Relaxed surfaces of Tm2O2CN2 (P-3m1)

Miller indices refer to the conventional cell with roughly a = 3.6 Å, c = 8.1 Å. A slab's termination, or an adsorbate's site, needn't be the most stable one. Unless it was free, the lattice is the bulk crystal's, which may come from another functional.

A (10-11) slab (4 C, 8 N, 8 O and 8 Tm atoms), relaxed in r2SCAN+rVV10:
28
Lattice="3.6179 0 0 1.809 8.6651 0 0 0 25.6352" pbc="T T F"
O 1.809 6.801 7.698
N 1.809 1.629 8.271
Tm 3.618 5.829 8.404
C 1.809 2.841 8.462
Tm 3.618 0.045 8.685
N 1.809 4.054 8.687
O 3.618 7.769 9.409
O 3.618 5.408 10.533
N 3.618 0.384 11.137
Tm 1.809 4.434 11.24
C 3.618 1.586 11.374
Tm 3.618 7.397 11.529
N 3.618 2.785 11.616
O 1.809 6.432 12.228
O 1.809 4.101 13.407
N 3.618 7.747 14.019
Tm 3.618 3.136 14.107
C 1.809 0.281 14.261
Tm 1.809 6.099 14.396
N 1.809 1.483 14.498
O 3.618 5.125 15.102
O 3.618 2.763 16.226
Tm 1.809 1.822 16.95
N 1.809 6.478 16.948
Tm 3.618 4.703 17.232
C 1.809 7.691 17.173
N 3.618 0.239 17.364
O 1.809 3.732 17.937

A (0001) slab (2 C, 4 N, 4 O and 4 Tm atoms), relaxed in r2SCAN+rVV10:
14
Lattice="3.6179 0 0 -1.809 3.1332 0 0 0 29.8044" pbc="T T F"
O 1.809 1.044 7.61
Tm 0 2.089 8.24
N 0 0 9.643
C 0 0 10.871
N 0 0 12.097
Tm 1.809 1.044 13.484
O 0 2.089 14.076
O 1.809 1.044 15.728
Tm 0 2.089 16.321
N 0 0 17.707
C 0 0 18.934
N 0 0 20.161
Tm 1.809 1.044 21.564
O 0 2.089 22.195

A (10-11) slab (6 C, 12 N, 12 O and 12 Tm atoms), relaxed in r2SCAN+rVV10 with the first 14 atoms held:
42
Lattice="3.6179 0 0 1.809 8.6651 0 0 0 31.4777" pbc="T T F"
O 1.809 4.118 13.492
N 3.618 7.889 13.835
C 1.809 0.367 14.278
Tm 3.618 3.185 14.251
Tm 1.809 6.215 14.306
N 1.809 1.51 14.721
O 3.618 5.282 15.064
O 3.618 2.985 16.414
N 1.809 6.756 16.756
Tm 1.809 2.052 17.172
Tm 3.618 5.082 17.227
C 1.809 7.899 17.199
N 3.618 0.377 17.643
O 1.809 4.149 17.985
O 1.809 6.644 7.67
N 1.809 1.513 8.179
C 1.809 2.712 8.443
Tm 3.618 5.69 8.4
Tm 1.809 8.598 8.597
N 1.809 3.911 8.734
O 3.618 7.664 9.335
O 3.618 5.309 10.541
N 3.618 0.364 11.011
Tm 1.809 4.357 11.289
C 3.618 1.532 11.384
Tm 3.618 7.367 11.447
N 3.618 2.698 11.761
O 1.809 6.409 12.16
O 1.809 1.858 19.318
N 3.618 5.569 19.716
Tm 3.618 0.9 20.031
C 3.618 6.734 20.094
Tm 1.809 3.909 20.188
N 3.618 7.902 20.467
O 3.618 2.957 20.937
O 3.618 0.603 22.143
N 1.809 4.355 22.743
Tm 3.618 8.334 22.88
C 1.809 5.555 23.035
Tm 3.618 2.577 23.078
N 1.809 6.754 23.298
O 1.809 1.622 23.808
